Relaxed crystal structures

Sr2NiH5 (I4mm), relaxed in r2SCAN+rVV10:
{"group": "I4mm", "cell": {"a": 5.256, "c": 7.357}, "sites": [["Sr", "4b", 0, 0.5, 0], ["Ni", "2a", 0, 0, 0.236], ["H", "2a", 0, 0, 0.0142], ["H", "8c", 0.2182, 0.2182, 0.2585]]}

Sr2Ag2NiO2Se2 (I4/mmm), relaxed in r2SCAN+rVV10:
{"group": "I4/mmm", "cell": {"a": 4.088, "c": 19.133}, "sites": [["Ag", "4d", 0, 0.5, 0.25], ["Sr", "4e", 0, 0, 0.4182], ["Ni", "2a", 0, 0, 0], ["O", "4c", 0, 0.5, 0], ["Se", "4e", 0, 0, 0.1532]]}

Ba2NiWO6 (Fm-3m), relaxed in r2SCAN+rVV10:
{"group": "Fm-3m", "cell": {"a": 8.039}, "sites": [["Ba", "8c", 0.25, 0.25, 0.25], ["Ni", "4a", 0, 0, 0], ["W", "4b", 0.5, 0.5, 0.5], ["O", "24e", 0.2603, 0, 0]]}

NiSnCl6 (P-31c), relaxed in r2SCAN+rVV10:
{"group": "P-31c", "cell": {"a": 6.135, "c": 11.657}, "sites": [["Ni", "2a", 0, 0, 0.25], ["Sn", "2c", "1/3", "2/3", 0.25], ["Cl", "12i", 0.0151, 0.3267, 0.1315]]}

Rb2NiO2 (I4/mmm), relaxed in r2SCAN+rVV10:
{"group": "I4/mmm", "cell": {"a": 4.106, "c": 13.028}, "sites": [["Rb", "4e", 0, 0, 0.3474], ["Ni", "2a", 0, 0, 0], ["O", "4e", 0, 0, 0.1292]]}
